Relaxed structures: C2/m Ca3V2O8(100) on Immm LiC(011)

2 cells of Ca3V2O8(100) on 6 of LiC(011), with [001] along [01-1]; the film is strained by +2.1% and −2.0% in the plane and −0.5% along its normal. The learned potential PET-MAD placed the film on the substrate, for up to three pairs of terminations. DFT then relaxed up to 6 Å on each side of the interface, with the rest of the substrate held and the rest of the film rigid, and the same atoms of each slab alone.

The interface (72 C, 30 Ca, 72 Li, 80 O and 20 V atoms), relaxed in r2SCAN+rVV10:
274
Lattice="0 7.1802 0 -10.7454 0 0 0 0 56" pbc="T T F"
Li -7.164 1.251 6.985
Li -3.582 1.251 6.985
Li -0.001 1.251 6.985
Li -8.955 4.841 6.985
Li -5.373 4.841 6.985
Li -1.792 4.841 6.985
C -7.165 3.341 7.364
C -3.583 3.341 7.364
C -0.001 3.341 7.364
C -8.956 6.931 7.364
C -5.374 6.931 7.364
C -1.792 6.931 7.364
C -8.954 0.633 8.247
C -5.372 0.633 8.247
C -1.79 0.633 8.247
C -7.163 4.223 8.247
C -3.581 4.223 8.247
C 0.001 4.223 8.247
Li -8.951 2.765 8.727
Li -5.369 2.765 8.727
Li -1.788 2.765 8.727
Li -10.742 6.355 8.727
Li -7.16 6.355 8.727
Li -3.579 6.355 8.727
Li -8.956 0.87 10.439
Li -5.374 0.87 10.439
Li -1.793 0.87 10.439
Li -7.165 4.46 10.439
Li -3.583 4.46 10.439
Li -0.002 4.46 10.439
C -8.958 3.019 10.917
C -5.377 3.019 10.917
C -1.795 3.019 10.917
C -7.167 6.609 10.917
C -3.586 6.609 10.917
C -0.004 6.609 10.917
C -7.164 0.268 11.841
C -3.582 0.268 11.841
C 0 0.268 11.841
C -8.954 3.858 11.841
C -5.373 3.858 11.841
C -1.791 3.858 11.841
Li -7.164 2.406 12.308
Li -3.582 2.406 12.308
Li 0 2.406 12.308
Li -8.954 5.997 12.308
Li -5.373 5.997 12.308
Li -1.791 5.997 12.308
Li -7.164 0.515 14.016
Li -3.582 0.515 14.016
Li 0 0.515 14.016
Li -8.954 4.105 14.016
Li -5.373 4.105 14.016
Li -1.791 4.105 14.016
C -7.164 2.654 14.483
C -3.582 2.654 14.483
C 0 2.654 14.483
C -8.954 6.244 14.483
C -5.373 6.244 14.483
C -1.791 6.244 14.483
C -7.164 3.493 15.413
C -3.582 3.493 15.413
C 0 3.493 15.413
C -8.954 7.083 15.413
C -5.373 7.083 15.413
C -1.791 7.083 15.413
Li -8.954 2.041 15.88
Li -5.373 2.041 15.88
Li -1.791 2.041 15.88
Li -7.164 5.631 15.88
Li -3.582 5.631 15.88
Li 0 5.631 15.88
Li -8.954 0.149 17.588
Li -5.373 0.149 17.588
Li -1.791 0.149 17.588
Li -7.164 3.74 17.588
Li -3.582 3.74 17.588
Li 0 3.74 17.588
C -8.954 2.288 18.055
C -5.373 2.288 18.055
C -1.791 2.288 18.055
C -7.164 5.878 18.055
C -3.582 5.878 18.055
C 0 5.878 18.055
C -8.954 3.127 18.984
C -5.373 3.127 18.984
C -1.791 3.127 18.984
C -7.164 6.718 18.984
C -3.582 6.718 18.984
C 0 6.718 18.984
Li -7.164 1.676 19.451
Li -3.582 1.676 19.451
Li 0 1.676 19.451
Li -8.954 5.266 19.451
Li -5.373 5.266 19.451
Li -1.791 5.266 19.451
Li -8.954 3.374 21.159
Li -5.373 3.374 21.159
Li -1.791 3.374 21.159
Li -7.164 6.965 21.159
Li -3.582 6.965 21.159
Li 0 6.965 21.159
C -7.164 1.923 21.626
C -3.582 1.923 21.626
C 0 1.923 21.626
C -8.954 5.513 21.626
C -5.373 5.513 21.626
C -1.791 5.513 21.626
C -8.978 6.372 22.531
C -5.316 6.367 22.54
C -1.846 6.38 22.521
C -10.714 2.727 22.588
C -7.177 2.728 22.576
C -3.548 2.721 22.588
Li -7.151 4.867 22.925
Li -1.755 1.293 23.047
Li -0.051 4.957 23.041
Li -8.96 1.274 23.095
Li -5.37 1.361 23.072
Li -3.612 4.846 23.078
Li -1.886 6.489 24.628
Li -7.169 2.849 24.689
Li -8.92 6.482 24.706
Li -3.46 2.857 24.82
Li -5.163 6.75 24.762
Li -10.551 2.931 24.852
C -7.177 4.986 25
C -0.096 5.392 25.236
C -1.686 1.309 25.289
C -5.3 1.706 25.312
C -3.551 5.076 25.315
C -8.939 1.411 25.371
C -7.011 6.071 25.588
C -1.526 2.27 26.07
Li -5.562 4.533 26.23
C -10.209 5.014 26.248
C -3.529 5.903 26.259
C -8.912 2.167 26.37
C -5.076 2.329 26.375
Li -1.744 4.369 26.405
Li -0.182 0.172 26.56
Li -8.142 4.261 26.697
Li -6.997 0.686 26.765
Li -2.852 0.653 27.261
O -6.602 4.496 27.984
Ca -10.341 3.334 28.227
O -1.788 4.248 28.285
O -1.157 7.022 28.332
Ca -4.376 3.599 28.513
O -6.965 7.157 28.637
V -7.288 5.567 29.12
V -1.92 5.693 29.145
O -3.291 1.737 29.433
O -8.988 5.274 29.449
O -3.585 5.783 29.549
O -8.791 2.217 29.729
Ca -10.159 0.183 30.037
Ca -5.087 0.291 30.147
O -0.585 2.395 30.126
O -5.859 2.576 30.06
O -6.385 5.441 30.57
O -0.952 5.534 30.559
V -7.418 2.242 30.737
V -2.188 2.152 30.697
O -2.704 3.576 31.497
Ca -10.04 3.972 31.548
O -7.262 0.777 31.59
Ca -4.98 4.046 31.843
O -2.091 0.914 31.861
O -7.673 3.467 31.908
O -9.854 6.428 32.156
O -4.588 6.402 32.205
Ca -2.192 5.848 32.51
Ca -7.514 5.919 32.617
O -10.12 2.006 32.762
O -4.812 2.001 32.771
V -10.127 0.447 33.386
V -4.753 0.448 33.401
O -8.776 4.435 34.015
O -6.118 4.433 34.003
O -3.403 4.435 34.015
O -0.746 4.433 34.003
Ca -7.451 2.34 34.202
Ca -2.078 2.34 34.202
O -6.133 0.239 34.379
O -0.76 0.239 34.379
O -8.791 0.252 34.411
O -3.419 0.252 34.411
V -10.138 4.272 35.023
V -4.765 4.272 35.023
O -10.14 2.744 35.766
O -4.768 2.744 35.766
Ca -7.45 6.125 35.911
Ca -2.078 6.125 35.911
O -10.145 5.522 36.2
O -4.772 5.522 36.2
O -7.436 1.316 36.441
O -2.063 1.316 36.441
Ca -10.136 0.713 36.73
Ca -4.763 0.713 36.73
O -7.452 4.094 36.873
O -2.079 4.094 36.873
V -7.451 2.567 37.617
V -2.079 2.567 37.617
O -8.805 6.592 38.24
O -3.432 6.592 38.24
O -6.089 6.594 38.252
O -0.717 6.594 38.252
Ca -10.137 4.499 38.439
Ca -4.765 4.499 38.439
O -8.819 2.398 38.615
O -6.105 2.411 38.648
O -3.447 2.398 38.615
O -0.732 2.411 38.648
V -7.451 6.431 39.26
V -2.079 6.431 39.26
O -7.454 4.903 40.002
O -2.081 4.903 40.002
Ca -10.137 1.104 40.148
Ca -4.764 1.104 40.148
O -7.458 0.501 40.437
O -2.086 0.501 40.437
O -10.122 3.475 40.677
O -4.749 3.475 40.677
Ca -7.449 2.872 40.966
Ca -2.077 2.872 40.966
O -10.138 6.253 41.11
O -4.765 6.253 41.11
V -10.138 4.726 41.854
V -4.765 4.726 41.854
O -8.776 1.573 42.489
O -6.118 1.571 42.477
O -3.403 1.573 42.489
O -0.746 1.571 42.477
Ca -7.451 6.658 42.676
Ca -2.078 6.658 42.676
O -8.791 4.57 42.885
O -6.133 4.557 42.852
O -3.419 4.57 42.885
O -0.76 4.557 42.852
V -10.138 1.409 43.497
V -4.765 1.409 43.497
O -10.09 7.046 44.151
O -4.717 7.046 44.151
Ca -7.39 3.177 44.395
Ca -2.018 3.177 44.395
O -10.325 2.638 44.7
O -4.952 2.638 44.7
O -7.081 5.544 45.03
O -1.708 5.544 45.03
Ca -10.056 5.001 45.06
Ca -4.683 5.001 45.06
O -7.529 1.075 45.276
O -2.156 1.075 45.276
V -7.412 6.804 46.156
V -2.039 6.804 46.156
O -8.627 3.672 46.44
O -3.255 3.672 46.44
Ca -9.984 1.558 46.802
Ca -4.611 1.558 46.802
O -8.976 6.48 46.79
O -3.603 6.48 46.79
O -6.145 6.864 47.294
O -0.772 6.864 47.294
O -5.951 3.439 47.491
O -0.578 3.439 47.491
V -7.678 3.338 47.866
V -2.305 3.338 47.866
O -8.251 1.829 48.301
O -2.878 1.829 48.301
Ca -10.152 5.233 48.294
Ca -4.78 5.233 48.294
O -8.136 4.487 49.015
O -2.764 4.487 49.015

The strained slab of C2/m Ca3V2O8(100) alone (30 Ca, 80 O and 20 V atoms), relaxed in r2SCAN+rVV10:
130
Lattice="0 7.1802 0 -10.7454 0 0 0 0 34.56" pbc="T T F"
O -6.718 4.45 6.733
O -1.345 4.45 6.733
Ca -10.08 3.684 7.399
Ca -4.707 3.684 7.399
O -6.631 7.115 7.437
O -1.259 7.115 7.437
V -7.195 5.602 7.868
V -1.822 5.602 7.869
O -8.929 5.5 8.217
O -3.557 5.5 8.217
O -8.723 2.066 8.408
O -3.35 2.066 8.408
Ca -10.26 0.191 8.929
Ca -4.887 0.191 8.929
O -5.889 2.462 8.946
O -0.516 2.462 8.946
O -6.263 5.284 9.306
O -0.891 5.284 9.306
V -7.465 2.138 9.558
V -2.093 2.137 9.558
O -7.371 0.693 10.46
O -1.998 0.693 10.46
O -7.814 3.4 10.675
O -2.442 3.399 10.675
Ca -10.206 3.922 10.663
Ca -4.833 3.922 10.663
O -9.919 6.297 11.03
O -4.546 6.297 11.03
Ca -7.503 5.759 11.324
Ca -2.131 5.759 11.324
O -10.161 1.885 11.592
O -4.788 1.885 11.592
V -10.127 0.337 12.238
V -4.754 0.337 12.238
O -6.119 4.35 12.848
O -0.746 4.35 12.848
O -8.776 4.352 12.86
O -3.403 4.352 12.86
Ca -7.452 2.257 13.047
Ca -2.079 2.257 13.047
O -6.133 0.156 13.223
O -0.761 0.156 13.223
O -8.792 0.169 13.256
O -3.419 0.169 13.256
V -10.138 4.189 13.868
V -4.766 4.189 13.868
O -10.141 2.661 14.61
O -4.768 2.661 14.61
Ca -7.451 6.042 14.756
Ca -2.078 6.042 14.756
O -10.145 5.439 15.045
O -4.772 5.439 15.045
O -7.436 1.233 15.285
O -2.063 1.233 15.285
Ca -10.136 0.63 15.574
Ca -4.763 0.63 15.574
O -7.452 4.011 15.718
O -2.079 4.011 15.718
V -7.452 2.484 16.462
V -2.079 2.484 16.462
O -8.805 6.509 17.084
O -6.09 6.511 17.097
O -3.433 6.509 17.084
O -0.717 6.511 17.097
Ca -10.138 4.416 17.284
Ca -4.765 4.416 17.284
O -8.82 2.315 17.46
O -6.105 2.328 17.493
O -3.447 2.315 17.46
O -0.733 2.328 17.493
V -7.452 6.348 18.105
V -2.079 6.348 18.105
O -7.454 4.82 18.847
O -2.082 4.82 18.847
Ca -10.137 1.021 18.993
Ca -4.764 1.021 18.993
O -7.459 0.418 19.282
O -2.086 0.418 19.282
O -10.122 3.392 19.522
O -4.75 3.392 19.522
Ca -7.45 2.789 19.811
Ca -2.077 2.789 19.811
O -10.138 6.17 19.955
O -4.766 6.17 19.955
V -10.138 4.643 20.699
V -4.765 4.643 20.699
O -8.776 1.49 21.334
O -6.119 1.488 21.321
O -3.403 1.49 21.334
O -0.746 1.488 21.321
Ca -7.452 6.575 21.521
Ca -2.079 6.575 21.521
O -8.792 4.487 21.73
O -6.133 4.474 21.697
O -3.419 4.487 21.73
O -0.761 4.474 21.697
V -10.138 1.326 22.342
V -4.766 1.326 22.342
O -10.091 6.963 22.995
O -4.718 6.963 22.995
Ca -7.391 3.094 23.24
Ca -2.018 3.094 23.24
O -10.325 2.555 23.545
O -4.953 2.555 23.545
Ca -10.056 4.918 23.905
Ca -4.684 4.918 23.905
O -7.081 5.461 23.875
O -1.708 5.461 23.875
O -7.529 0.992 24.121
O -2.157 0.992 24.121
V -7.413 6.721 25.001
V -2.04 6.721 25.001
O -8.628 3.589 25.285
O -3.255 3.589 25.285
Ca -9.984 1.475 25.646
Ca -4.612 1.475 25.646
O -8.976 6.397 25.635
O -3.603 6.397 25.635
O -6.145 6.781 26.139
O -0.772 6.781 26.139
O -5.951 3.356 26.336
O -0.579 3.356 26.336
V -7.678 3.255 26.711
V -2.305 3.255 26.711
O -8.251 1.746 27.146
O -2.878 1.746 27.146
Ca -10.153 5.15 27.139
Ca -4.78 5.15 27.139
O -8.137 4.404 27.859
O -2.764 4.404 27.859
